Relaxed point defects in Mg2CdO3 (P-3m1)

Each is one defect in a periodic cell, named by the atoms that it adds and removes. Nearby atoms may have rearranged, and its site needn't be the most stable one. Unless it was free, the lattice is the bulk crystal's, which may come from another functional.

O in place of one Cd atom (Cd11Mg24O37, charge +1, atomic moments summing to 0.9 μB), loosely relaxed in r2SCAN:
72
Lattice="6.1595 0 -7.7029 -3.0797 5.3343 -7.7029 3.0797 5.3343 7.7029" pbc="T T T"
O 3.049 5.329 -11.54
Mg 3.092 3.558 -10.356
Mg 1.49 6.198 -10.351
Mg 4.595 6.227 -10.348
O 1.454 4.444 -9.194
O 4.591 4.461 -9.203
O 3.091 7.157 -9.188
Cd 4.67 2.542 -7.694
Cd 3.068 5.306 -7.703
Cd 6.148 5.281 -7.694
Cd 1.515 7.988 -7.686
Cd -0.054 5.351 -7.641
Cd 4.638 7.969 -7.634
O 3.065 3.546 -6.21
O 6.143 3.524 -6.171
O -0.022 3.558 -6.21
O 1.561 6.218 -6.178
O 4.624 6.177 -6.167
O 3.092 8.871 -6.188
O 4.536 0.889 -6.136
O -1.495 6.241 -6.139
O 6.16 8.806 -6.138
Mg 6.135 1.698 -5.122
Mg 3.057 1.78 -5.054
Mg 1.538 4.449 -5.051
Mg 4.589 4.406 -5.069
Mg -1.582 4.472 -5.098
Mg -0.001 7.086 -5.06
Mg 3.091 7.075 -5.052
Mg 4.66 9.79 -5.113
Mg 6.153 7.058 -5.031
O -1.547 2.685 -3.874
O 1.527 2.695 -3.876
O 4.651 7.96 -3.854
O 4.559 2.642 -3.845
O 7.671 2.69 -3.795
O 3.093 5.326 -3.821
O 6.196 5.282 -3.783
O 0.009 5.362 -3.827
O 1.561 8.02 -3.812
O 3.009 10.622 -3.779
Mg 6.02 3.457 -2.751
Mg -0.006 8.807 -2.773
Mg 3.208 8.81 -2.75
Mg 1.497 0.988 -2.702
Mg -0.011 3.643 -2.678
Mg 7.723 6.308 -2.697
Mg 3.052 3.556 -2.638
Mg 1.552 6.224 -2.628
Mg 4.645 6.187 -2.629
O -0.017 1.906 -1.638
O 3.041 1.755 -1.5
O 4.695 4.439 -1.475
O 1.556 4.457 -1.483
O 6.176 7.086 -1.511
O -0.006 7.159 -1.486
O 3.053 7.161 -1.49
O 8.07 4.597 -1.362
O 1.159 9.939 -1.365
O -0.005 10.354 -0.607
Cd 1.462 2.545 0.014
Cd 3.073 5.301 0.02
Cd 4.626 7.989 0.005
Cd 6.196 5.343 0.065
Cd 1.51 7.972 0.067
O 3.075 3.533 1.526
O 1.526 6.186 1.531
O 4.586 6.212 1.518
Mg 1.524 4.418 2.647
Mg 3.068 7.117 2.631
Mg 4.616 4.449 2.656
O 3.069 5.323 3.865

Mg in place of one O atom (Cd12Mg25O35, charge +2), loosely relaxed in r2SCAN:
72
Lattice="6.1595 0 -7.7029 -3.0797 5.3343 -7.7029 3.0797 5.3343 7.7029" pbc="T T T"
Cd 3.073 5.332 -15.365
O 3.076 5.462 -11.308
O 4.51 7.93 -11.304
Mg 3.08 3.579 -10.307
Mg 1.064 5.947 -10.343
Mg 5.1 5.953 -10.344
Mg 3.082 7.108 -10.23
O 1.489 4.42 -9.182
O 4.681 4.418 -9.178
Cd 1.547 2.673 -7.686
Cd 4.62 2.674 -7.662
Cd 3.086 5.438 -7.742
Cd 1.626 7.947 -7.74
Cd 4.53 7.956 -7.739
Cd -0.025 5.318 -7.631
Cd 6.186 5.321 -7.629
O 0.018 3.533 -6.19
O 3.124 3.559 -6.166
O 1.548 6.187 -6.163
O 4.647 6.248 -6.162
O 3.045 8.903 -6.163
O 6.134 8.927 -6.169
O 4.614 0.899 -6.094
O 6.17 3.556 -6.093
O -1.545 6.214 -6.095
Mg 3.009 1.751 -5.072
Mg 6.159 1.777 -5.083
Mg -1.483 4.398 -5.074
Mg 1.596 4.418 -5.055
Mg 4.614 4.526 -5.076
Mg 0.072 7.077 -5.076
Mg 3.08 7.114 -5.061
Mg 6.155 7.175 -5.055
Mg 4.553 9.736 -5.076
O 0.133 5.248 -3.891
O 6.167 5.492 -3.888
O 1.579 2.62 -3.838
O -1.52 2.724 -3.838
O 3.14 5.32 -3.832
O 1.499 7.957 -3.832
O 4.603 8.06 -3.832
O 4.737 2.604 -3.599
Mg 1.42 0.849 -2.64
Mg 0.094 3.471 -2.642
Mg 3.099 3.544 -2.603
Mg 6.154 4.104 -2.642
Mg 1.663 6.188 -2.642
Mg 4.591 6.348 -2.643
Mg 7.724 6.346 -2.642
Mg 2.989 8.804 -2.643
Mg -0.018 8.878 -2.602
O 3.021 1.737 -1.475
O -0.004 1.777 -1.467
O 1.555 4.43 -1.49
O 4.624 4.504 -1.477
O 7.691 4.509 -1.472
O 0.053 7.078 -1.48
O 3.084 7.113 -1.493
O 6.166 7.133 -1.489
O 1.519 9.773 -1.49
Cd 1.545 2.663 0.041
Cd 3.082 5.328 0.018
Cd 1.533 8.004 0.017
Cd 6.158 5.364 0.073
O 3.06 3.516 1.536
O 1.55 6.25 1.513
O 4.59 6.22 1.514
Mg 4.569 4.411 2.648
Mg 1.552 4.52 2.63
Mg 3.079 7.112 2.638
O 6.02 5.261 3.814
O 3.02 5.322 3.866

Mg in place of one O atom (Cd12Mg25O35, charge +4), loosely relaxed in r2SCAN:
72
Lattice="6.1595 0 -7.7029 -3.0797 5.3343 -7.7029 3.0797 5.3343 7.7029" pbc="T T T"
Cd 3.08 5.347 -15.362
O 3.083 5.484 -11.272
O 4.5 7.918 -11.283
Mg 1.064 5.955 -10.404
Mg 3.085 3.598 -10.311
Mg 3.1 7.11 -10.231
O 1.551 4.509 -9.151
O 4.623 4.501 -9.138
Cd 4.631 2.656 -7.659
Cd -0.047 5.304 -7.645
Cd 3.083 5.276 -7.621
Cd 4.669 8.036 -7.62
O 0.047 3.532 -6.2
O 1.583 6.216 -6.232
O 4.604 6.266 -6.233
O 3.048 8.857 -6.233
O 4.612 0.884 -6.09
O 3.132 3.525 -6.141
O 6.156 3.563 -6.09
O -1.532 6.216 -6.096
O 6.16 8.95 -6.141
Mg 2.988 1.728 -5.092
Mg 6.163 1.776 -5.08
Mg -1.452 4.391 -5.092
Mg 4.621 4.529 -5.082
Mg 0.064 7.074 -5.078
Mg 3.078 7.114 -5.054
Mg 4.55 9.741 -5.08
Mg 1.607 4.387 -5.048
Mg 6.178 7.199 -5.044
O 0.169 5.248 -3.912
O 6.148 5.519 -3.908
O 1.596 2.596 -3.822
O -1.505 2.748 -3.822
O 3.159 5.319 -3.845
O 1.49 7.943 -3.846
O 4.595 8.078 -3.845
O 4.763 2.591 -3.554
Mg 1.408 0.834 -2.654
Mg 0.116 3.463 -2.655
Mg 6.144 4.109 -2.7
Mg -1.051 5.94 -2.7
Mg 1.676 6.173 -2.668
Mg 4.597 6.368 -2.665
Mg 7.718 6.363 -2.654
Mg 2.97 8.805 -2.667
Mg 3.114 3.533 -2.608
Mg -0.04 8.871 -2.612
O 0 1.775 -1.466
O 1.563 4.428 -1.5
O 3.079 7.117 -1.513
O 6.164 7.144 -1.497
O 1.508 9.768 -1.498
O 3.123 1.751 -1.437
O 4.658 4.417 -1.444
O 7.642 4.41 -1.44
O -0.056 7.091 -1.447
Cd 1.524 2.662 0.045
Cd 3.07 5.347 0.004
Cd 1.554 8.001 0.003
Cd 4.613 7.99 0.001
Cd 4.561 2.696 0.081
Cd 0.051 5.308 0.06
Cd 6.156 5.39 0.058
O 4.577 6.194 1.504
O 1.536 6.272 1.506
O 3.026 3.527 1.56
Mg 1.542 4.543 2.616
Mg 3.079 7.111 2.632
Mg 4.535 4.417 2.657
O 6.007 5.234 3.795
O 2.992 5.322 3.881

Mg in place of one O atom (Cd12Mg25O35, charge -2), loosely relaxed in r2SCAN:
72
Lattice="6.1595 0 -7.7029 -3.0797 5.3343 -7.7029 3.0797 5.3343 7.7029" pbc="T T T"
O 3.059 5.474 -11.3
O 4.52 7.878 -11.307
Mg 5.082 5.895 -10.37
Mg 3.065 3.6 -10.307
Mg 1.088 5.962 -10.328
Mg 3.115 7.11 -10.048
O 4.803 4.247 -9.385
O 1.336 4.311 -9.318
Cd 3.099 5.447 -7.781
Cd 1.673 7.956 -7.757
Cd 1.583 2.712 -7.727
Cd 4.603 2.724 -7.684
Cd 6.051 5.343 -7.687
Cd 0.044 5.364 -7.673
Cd 4.511 7.987 -7.731
Cd 6.12 10.645 -7.685
O 0.031 3.528 -6.228
O 4.611 0.906 -6.068
O 6.175 3.551 -6.055
O -1.546 6.206 -6.079
O 1.537 6.203 -6.085
O 4.654 6.289 -6.054
O 6.167 8.959 -6.078
O 3.142 3.503 -6.044
O 3.021 8.915 -5.994
Mg 3.004 1.729 -5.085
Mg -1.451 4.384 -5.105
Mg 1.611 4.424 -5.076
Mg 4.618 4.538 -5.073
Mg 0.057 7.085 -5.073
Mg 3.073 7.118 -5.063
Mg 6.161 7.175 -5.062
Mg 6.157 1.771 -5.022
Mg 4.564 9.745 -5.049
O 1.564 2.615 -3.878
O 0.128 5.226 -3.939
O 3.119 5.334 -3.851
O 6.181 5.472 -3.915
O 1.483 7.966 -3.828
O 4.613 8.05 -3.832
O 4.776 2.597 -3.553
Mg 1.415 0.84 -2.658
Mg 0.135 3.439 -2.683
Mg 1.657 6.17 -2.655
Mg 4.589 6.376 -2.655
Mg 7.73 6.375 -2.679
Mg 2.949 8.803 -2.662
Mg 3.128 3.544 -2.61
Mg 6.145 4.105 -2.614
Mg -0.048 8.861 -2.613
O 7.762 4.668 -1.665
O 2.935 1.739 -1.552
O 4.564 4.662 -1.598
O 0.121 7.022 -1.592
O 0.016 1.767 -1.507
O 1.576 4.413 -1.538
O 3.058 7.116 -1.514
O 6.166 7.147 -1.541
O 1.489 9.769 -1.533
Cd 1.538 2.662 0.032
Cd 6.193 5.237 0.029
Cd 3.076 5.303 -0.022
Cd 1.475 8.01 -0.023
O 1.544 6.236 1.464
O 4.608 6.223 1.464
O 3.034 3.526 1.58
Mg 4.559 4.423 2.645
Mg 1.54 4.535 2.606
Mg 3.085 7.103 2.575
O 3.051 5.347 3.783
O 6.009 5.317 3.811
O 1.585 8.002 3.778

Mg in place of one O atom (Cd12Mg25O35, charge +3, atomic moments summing to 0.6 μB), loosely relaxed in r2SCAN:
72
Lattice="6.1595 0 -7.7029 -3.0797 5.3343 -7.7029 3.0797 5.3343 7.7029" pbc="T T T"
Cd 3.076 5.339 -15.363
O 3.091 5.473 -11.29
O 4.504 7.932 -11.296
Mg 1.066 5.957 -10.375
Mg 3.082 3.588 -10.311
Mg 3.094 7.11 -10.223
O 1.521 4.466 -9.168
O 4.652 4.455 -9.156
Cd 1.538 2.667 -7.694
Cd 4.625 2.665 -7.659
Cd 3.085 5.339 -7.672
Cd 1.54 7.993 -7.672
Cd 4.613 8.004 -7.671
Cd -0.038 5.31 -7.64
O 0.03 3.535 -6.196
O 3.126 3.543 -6.153
O 1.569 6.202 -6.205
O 4.623 6.26 -6.205
O 3.047 8.877 -6.205
O 6.146 8.936 -6.156
O 4.612 0.891 -6.091
O 6.163 3.56 -6.091
O -1.539 6.216 -6.095
Mg 2.999 1.742 -5.08
Mg 6.161 1.777 -5.075
Mg -1.472 4.395 -5.08
Mg 1.599 4.405 -5.05
Mg 4.617 4.53 -5.082
Mg 0.07 7.074 -5.079
Mg 3.079 7.114 -5.058
Mg 4.55 9.737 -5.079
Mg 6.165 7.184 -5.05
O 0.149 5.249 -3.903
O 6.157 5.503 -3.9
O 1.584 2.609 -3.83
O -1.511 2.732 -3.83
O 3.149 5.322 -3.84
O 1.497 7.949 -3.841
O 4.597 8.068 -3.84
O 4.746 2.592 -3.575
Mg 6.152 4.104 -2.672
Mg -1.06 5.941 -2.673
Mg 1.664 6.181 -2.655
Mg 4.596 6.354 -2.654
Mg 2.982 8.809 -2.655
Mg 1.417 0.843 -2.643
Mg 0.102 3.469 -2.646
Mg 3.104 3.54 -2.606
Mg 7.72 6.35 -2.646
Mg -0.028 8.875 -2.609
O 3.07 1.745 -1.454
O -0.002 1.776 -1.466
O 1.56 4.429 -1.494
O 4.641 4.458 -1.462
O 7.669 4.461 -1.456
O -0.003 7.084 -1.467
O 3.081 7.115 -1.506
O 6.164 7.139 -1.492
O 1.513 9.77 -1.493
Cd 1.534 2.663 0.043
Cd 3.077 5.338 0.011
Cd 1.542 8 0.01
Cd 0.04 5.313 0.065
Cd 6.157 5.378 0.064
O 3.047 3.522 1.547
O 4.586 6.207 1.509
O 1.541 6.259 1.509
Mg 1.549 4.528 2.625
Mg 3.079 7.112 2.633
Mg 4.556 4.415 2.653
O 6.017 5.249 3.804
O 3.009 5.325 3.873

Cd in place of one O atom (Cd13Mg24O35, charge +2), loosely relaxed in r2SCAN:
72
Lattice="6.1595 0 -7.7029 -3.0797 5.3343 -7.7029 3.0797 5.3343 7.7029" pbc="T T T"
O 3.078 5.413 -11.396
O 4.553 7.957 -11.395
Mg 1.149 6.01 -10.458
Mg 5.002 5.991 -10.458
Mg 3.082 3.585 -10.323
Cd 3.079 7.113 -9.572
O 4.657 4.44 -9.196
O 1.504 4.453 -9.207
Cd 6.164 0.023 -7.666
Cd 4.637 2.651 -7.666
Cd -0.01 5.33 -7.671
Cd 6.168 5.326 -7.67
Cd 3.081 5.271 -7.589
Cd 4.673 8.033 -7.588
O 0.025 3.538 -6.212
O 1.545 6.204 -6.167
O 4.634 6.237 -6.166
O 3.061 8.897 -6.165
O 6.167 8.929 -6.151
O 4.616 0.886 -6.118
O 3.11 3.53 -6.148
O 6.159 3.561 -6.118
O -1.535 6.221 -6.119
Mg 3.012 1.755 -5.087
Mg -1.487 4.398 -5.088
Mg 4.614 4.493 -5.058
Mg 0.044 7.092 -5.059
Mg 4.581 9.752 -5.058
Mg 6.159 1.777 -4.979
Mg 1.576 4.41 -5.039
Mg 3.08 7.113 -5.041
Mg 6.172 7.16 -5.039
O 0.119 5.251 -3.901
O 6.172 5.48 -3.898
O 1.563 2.626 -3.847
O -1.517 2.708 -3.846
O 3.125 5.323 -3.84
O 1.509 7.969 -3.841
O 4.608 8.046 -3.839
O 4.69 2.63 -3.693
Mg 6.171 4 -2.755
Mg 1.629 6.194 -2.652
Mg 4.601 6.317 -2.652
Mg 3.009 8.829 -2.653
Mg 1.443 0.864 -2.644
Mg 0.071 3.485 -2.646
Mg 3.103 3.54 -2.619
Mg 7.726 6.319 -2.645
Mg -0.025 8.876 -2.619
O 3.054 1.745 -1.496
O -0.003 1.778 -1.48
O 1.563 4.424 -1.496
O 4.648 4.473 -1.504
O 7.683 4.478 -1.49
O 0.016 7.074 -1.507
O 3.083 7.113 -1.516
O 6.168 7.141 -1.493
O 1.51 9.771 -1.496
Cd 1.517 2.66 0.036
Cd 3.076 5.345 -0.01
Cd 6.162 5.345 0.034
Cd 1.551 8.001 -0.01
Cd 4.614 7.993 -0.009
Cd 4.565 2.698 0.116
O 4.591 6.21 1.492
O 1.543 6.253 1.492
O 3.041 3.543 1.554
Mg 1.554 4.516 2.616
Mg 3.08 7.113 2.637
Mg 4.571 4.433 2.665
O 6.028 5.272 3.803
O 3.032 5.334 3.858

Cd in place of one O atom (Cd13Mg24O35, charge +4), loosely relaxed in r2SCAN:
72
Lattice="6.1595 0 -7.7029 -3.0797 5.3343 -7.7029 3.0797 5.3343 7.7029" pbc="T T T"
O 3.079 5.463 -11.321
O 4.51 7.935 -11.324
Mg 1.12 5.989 -10.486
Mg 5.034 5.976 -10.485
Mg 3.088 3.598 -10.319
Cd 3.081 7.116 -9.658
O 1.558 4.528 -9.168
O 4.614 4.515 -9.156
Cd 6.165 0.029 -7.654
Cd 4.642 2.647 -7.655
Cd -0.038 5.313 -7.666
Cd 3.083 5.228 -7.576
Cd 4.712 8.059 -7.576
O 0.049 3.534 -6.214
O 1.581 6.217 -6.223
O 4.603 6.261 -6.224
O 3.054 8.858 -6.225
O 4.611 0.879 -6.1
O 3.121 3.516 -6.141
O 6.155 3.566 -6.099
O -1.527 6.22 -6.1
O 6.172 8.948 -6.137
Mg 2.989 1.728 -5.103
Mg -1.45 4.39 -5.103
Mg 4.616 4.511 -5.079
Mg 0.06 7.079 -5.078
Mg 4.563 9.745 -5.077
Mg 6.16 1.777 -4.988
Mg 1.595 4.383 -5.042
Mg 3.078 7.112 -5.042
Mg 6.185 7.192 -5.04
O 0.158 5.25 -3.914
O 6.152 5.513 -3.916
O 1.588 2.599 -3.832
O -1.505 2.741 -3.831
O 3.149 5.318 -3.846
O 1.491 7.949 -3.845
O 4.598 8.071 -3.845
O 4.731 2.602 -3.622
Mg 6.165 4.037 -2.785
Mg 1.423 0.839 -2.658
Mg 0.102 3.479 -2.658
Mg 1.651 6.174 -2.669
Mg 4.607 6.346 -2.67
Mg 7.716 6.35 -2.657
Mg 2.98 8.819 -2.67
Mg 3.113 3.53 -2.619
Mg -0.039 8.875 -2.619
O 0.002 1.778 -1.477
O 3.146 1.752 -1.454
O 1.571 4.422 -1.498
O 4.681 4.392 -1.47
O 7.642 4.4 -1.455
O -0.075 7.087 -1.468
O 3.079 7.114 -1.525
O 6.167 7.151 -1.498
O 1.503 9.768 -1.497
Cd 1.51 2.657 0.05
Cd 0.038 5.312 0.036
Cd 3.072 5.349 -0.014
Cd 6.16 5.378 0.035
Cd 1.558 8.001 -0.012
Cd 4.61 7.986 -0.014
Cd 4.526 2.719 0.126
O 4.576 6.19 1.488
O 1.535 6.275 1.489
O 3.024 3.536 1.564
Mg 1.542 4.549 2.599
Mg 3.08 7.111 2.629
Mg 4.538 4.426 2.663
O 6.009 5.238 3.789
O 2.998 5.326 3.871

Cd in place of one O atom (Cd13Mg24O35, charge -2), relaxed in r2SCAN:
72
Lattice="6.1595 0 -7.7029 -3.0797 5.3343 -7.7029 3.0797 5.3343 7.7029" pbc="T T T"
O 3.075 5.386 -11.469
O 4.588 7.968 -11.476
Mg 4.899 6.015 -10.453
Mg 1.255 6.096 -10.418
Mg 3.073 3.607 -10.309
O 4.773 4.297 -9.364
O 1.373 4.351 -9.346
Cd 3.128 7.073 -9.027
Cd 4.623 2.668 -7.711
Cd 0.107 5.391 -7.733
Cd 6.011 5.396 -7.742
Cd 3.095 5.12 -7.445
Cd 4.788 8.115 -7.437
O 0.013 3.542 -6.25
O 4.623 0.893 -6.159
O 6.159 3.554 -6.156
O -1.538 6.224 -6.161
O 3.102 3.471 -6.023
O 1.513 6.216 -6.042
O 4.657 6.225 -5.998
O 3.062 8.933 -6.014
O 6.213 8.96 -6.026
Mg 3.034 1.731 -5.076
Mg -1.47 4.42 -5.083
Mg 6.157 1.781 -4.984
Mg 1.55 4.412 -5.027
Mg 4.629 4.453 -5.003
Mg 0.007 7.108 -5.021
Mg 3.08 7.116 -5.028
Mg 6.188 7.132 -5.012
Mg 4.609 9.788 -5.001
O 1.52 2.637 -3.886
O 0.062 5.252 -3.922
O 6.197 5.405 -3.889
O 4.652 2.659 -3.774
O 3.08 5.321 -3.836
O 1.521 8.006 -3.841
O 4.628 8.017 -3.833
Mg 1.452 0.865 -2.661
Mg 0.082 3.471 -2.677
Mg 6.174 3.868 -2.701
Mg 1.62 6.177 -2.667
Mg 4.614 6.319 -2.661
Mg 7.727 6.316 -2.67
Mg 2.99 8.84 -2.666
Mg 3.116 3.542 -2.613
Mg -0.042 8.865 -2.611
O 2.92 1.742 -1.592
O 4.593 4.624 -1.611
O 7.747 4.631 -1.628
O 0.136 7.026 -1.647
O 0.004 1.771 -1.504
O 1.56 4.416 -1.51
O 3.07 7.116 -1.527
O 6.171 7.148 -1.522
O 1.504 9.778 -1.513
Cd 4.628 8.008 -0.053
Cd 0.007 0.008 0.003
Cd 1.512 2.673 0.006
Cd 6.181 5.217 -0.028
Cd 3.061 5.344 -0.042
Cd 1.517 8.001 -0.048
Cd 4.468 2.775 0.204
O 1.535 6.228 1.459
O 4.61 6.218 1.454
O 3.01 3.572 1.63
Mg 1.525 4.503 2.628
Mg 3.079 7.107 2.592
Mg 4.586 4.461 2.679
O 6.068 5.343 3.809
O 3.077 5.363 3.808
O 1.578 7.98 3.805

Cd in place of one O atom (Cd13Mg24O35, charge -4), loosely relaxed in r2SCAN:
72
Lattice="6.1595 0 -7.7029 -3.0797 5.3343 -7.7029 3.0797 5.3343 7.7029" pbc="T T T"
O 3.088 5.298 -11.633
Mg 1.328 6.134 -10.491
Mg 4.769 6.08 -10.457
Mg 3.073 3.603 -10.334
O 4.735 4.318 -9.389
O 1.394 4.365 -9.433
Cd 3.039 7.094 -8.968
Cd 1.571 2.733 -7.763
Cd 5.98 5.402 -7.758
Cd 0.206 5.455 -7.771
Cd 4.591 2.697 -7.722
Cd 3.069 5.183 -7.322
Cd 1.453 8.09 -7.288
Cd 4.705 8.087 -7.35
O 4.619 0.888 -6.21
O 0 3.554 -6.242
O 6.165 3.554 -6.213
O -1.535 6.221 -6.216
O 6.253 8.903 -6.055
O 3.073 3.468 -5.984
O 1.496 6.216 -5.88
O 4.669 6.204 -5.937
O 3.068 8.926 -5.831
Mg 3.042 1.731 -5.091
Mg 6.161 1.774 -5.053
Mg -1.488 4.437 -5.092
Mg 1.515 4.41 -4.99
Mg 4.625 4.424 -4.997
Mg -0.029 7.123 -4.989
Mg 6.212 7.107 -5.008
Mg 4.643 9.782 -5.004
Mg 3.084 7.103 -4.939
O 1.482 2.658 -3.879
O 4.612 2.668 -3.905
O 0.003 5.265 -3.881
O 6.222 5.366 -3.906
O 3.062 5.327 -3.798
O 1.506 8.02 -3.771
O 4.662 7.977 -3.814
Mg 6.208 3.758 -2.759
Mg 1.466 0.889 -2.662
Mg 0.051 3.494 -2.668
Mg 4.637 6.299 -2.655
Mg 7.731 6.3 -2.674
Mg 2.993 8.861 -2.661
Mg 3.133 3.536 -2.626
Mg 1.584 6.183 -2.638
Mg -0.04 8.854 -2.617
O 2.932 1.753 -1.669
O 4.62 4.594 -1.704
O 7.769 4.601 -1.702
O 0.108 7.039 -1.625
O 0.001 1.783 -1.491
O 1.55 4.428 -1.504
O 3.082 7.115 -1.502
O 6.179 7.122 -1.529
O 1.517 9.792 -1.502
Cd 6.174 5.111 -0.066
Cd 3.125 5.298 -0.057
Cd 1.587 2.661 -0.016
Cd 9.218 5.313 -0.022
Cd 1.513 8.003 -0.042
O 1.549 6.219 1.44
O 4.613 6.242 1.445
O 3.007 3.623 1.681
Mg 1.522 4.498 2.616
Mg 3.081 7.116 2.579
Mg 4.585 4.501 2.714
O 1.555 2.677 3.799
O 3.097 5.404 3.813
O 6.066 5.387 3.808
O 1.581 7.96 3.807

Cd in place of one O atom (Cd13Mg24O35, charge +3, atomic moments summing to 0.8 μB), loosely relaxed in r2SCAN:
72
Lattice="6.1595 0 -7.7029 -3.0797 5.3343 -7.7029 3.0797 5.3343 7.7029" pbc="T T T"
O 3.081 5.439 -11.354
O 4.528 7.948 -11.354
Mg 1.128 5.995 -10.47
Mg 5.024 5.98 -10.47
Mg 3.085 3.588 -10.32
Cd 3.08 7.114 -9.637
O 1.528 4.485 -9.189
O 4.639 4.474 -9.176
Cd 6.165 0.027 -7.659
Cd 4.64 2.648 -7.659
Cd -0.027 5.319 -7.666
Cd 3.082 5.248 -7.589
Cd 4.693 8.047 -7.589
O 0.037 3.536 -6.211
O 1.564 6.209 -6.2
O 4.619 6.251 -6.2
O 3.056 8.877 -6.2
O 4.615 0.883 -6.108
O 3.118 3.522 -6.142
O 6.156 3.562 -6.107
O -1.533 6.222 -6.108
O 6.169 8.941 -6.143
Mg 3.002 1.74 -5.093
Mg -1.468 4.397 -5.093
Mg 4.616 4.504 -5.071
Mg 0.052 7.084 -5.071
Mg 4.57 9.748 -5.07
Mg 6.159 1.777 -4.982
Mg 1.587 4.397 -5.042
Mg 3.079 7.113 -5.045
Mg 6.177 7.179 -5.042
O 0.142 5.252 -3.909
O 6.16 5.5 -3.91
O 1.576 2.612 -3.838
O -1.51 2.725 -3.838
O 3.138 5.321 -3.845
O 1.499 7.957 -3.845
O 4.602 8.059 -3.844
O 4.71 2.613 -3.651
Mg 6.168 4.028 -2.769
Mg 1.641 6.185 -2.659
Mg 4.603 6.331 -2.66
Mg 2.995 8.822 -2.66
Mg 1.434 0.853 -2.649
Mg 0.086 3.483 -2.649
Mg 3.105 3.536 -2.618
Mg 7.722 6.334 -2.649
Mg -0.029 8.877 -2.618
O 3.095 1.747 -1.474
O 0 1.778 -1.477
O 1.566 4.423 -1.495
O 4.662 4.437 -1.488
O 7.664 4.444 -1.473
O -0.024 7.08 -1.489
O 3.081 7.113 -1.519
O 6.168 7.145 -1.494
O 1.508 9.77 -1.495
Cd 1.513 2.659 0.045
Cd 0.027 5.318 0.037
Cd 3.073 5.348 -0.009
Cd 6.161 5.365 0.037
Cd 1.556 8.002 -0.008
Cd 4.612 7.988 -0.008
Cd 4.544 2.708 0.115
O 4.584 6.2 1.492
O 1.538 6.265 1.491
O 3.031 3.538 1.56
Mg 1.546 4.532 2.609
Mg 3.08 7.112 2.634
Mg 4.554 4.427 2.662
O 6.017 5.251 3.794
O 3.015 5.33 3.865

Cd in place of one O atom (Cd13Mg24O35, charge -1, atomic moments summing to 0.7 μB), loosely relaxed in r2SCAN:
72
Lattice="6.1595 0 -7.7029 -3.0797 5.3343 -7.7029 3.0797 5.3343 7.7029" pbc="T T T"
O 4.602 7.984 -11.495
O 3.081 5.42 -11.425
Mg 4.943 6.032 -10.483
Mg 1.234 6.114 -10.429
Mg 3.074 3.602 -10.315
O 1.431 4.395 -9.289
O 4.718 4.357 -9.308
Cd 3.16 7.065 -9.119
Cd 4.628 2.66 -7.699
Cd -3.07 5.337 -7.691
Cd 0.054 5.374 -7.716
Cd 6.058 5.404 -7.728
Cd 4.813 8.065 -7.457
Cd 3.088 5.171 -7.44
O 4.624 0.891 -6.151
O 0.007 3.536 -6.244
O 6.156 3.562 -6.159
O -1.54 6.226 -6.151
O 3.092 3.479 -6.078
O 1.522 6.2 -6.063
O 3.061 8.918 -6.105
O 4.642 6.209 -6.002
O 6.193 8.968 -6.025
Mg 3.033 1.742 -5.078
Mg -1.473 4.415 -5.084
Mg 6.157 1.786 -4.982
Mg 1.547 4.399 -5.027
Mg 4.623 4.447 -5.008
Mg 0.021 7.112 -5.042
Mg 3.08 7.12 -5.03
Mg 6.182 7.135 -5.004
Mg 4.596 9.787 -5.015
O 1.519 2.633 -3.879
O -1.514 2.664 -3.87
O 0.074 5.239 -3.926
O 6.188 5.418 -3.873
O 1.542 8.006 -3.865
O 4.629 2.673 -3.795
O 3.091 5.31 -3.827
O 4.617 8.032 -3.828
Mg 1.447 0.868 -2.66
Mg 0.056 3.484 -2.658
Mg 6.163 3.872 -2.73
Mg 1.634 6.181 -2.673
Mg 7.718 6.3 -2.655
Mg 3.017 8.851 -2.655
Mg 3.093 3.543 -2.618
Mg 4.615 6.3 -2.649
Mg -0.027 8.871 -2.622
O 0.151 7.034 -1.664
O 2.922 1.751 -1.576
O 4.604 4.564 -1.553
O 7.718 4.584 -1.587
O -0.016 1.771 -1.503
O 1.551 4.417 -1.503
O 3.091 7.115 -1.528
O 6.166 7.148 -1.507
O 1.514 9.78 -1.515
Cd 1.495 2.671 0.01
Cd 3.051 5.349 -0.025
Cd 6.182 5.271 -0.009
Cd 1.522 7.996 -0.049
Cd 4.619 7.995 -0.036
Cd 4.468 2.715 0.147
O 1.535 6.235 1.487
O 4.609 6.21 1.47
O 3.033 3.57 1.583
Mg 1.537 4.495 2.624
Mg 3.075 7.105 2.609
Mg 4.591 4.45 2.663
O 3.067 5.349 3.823
O 6.075 5.321 3.802
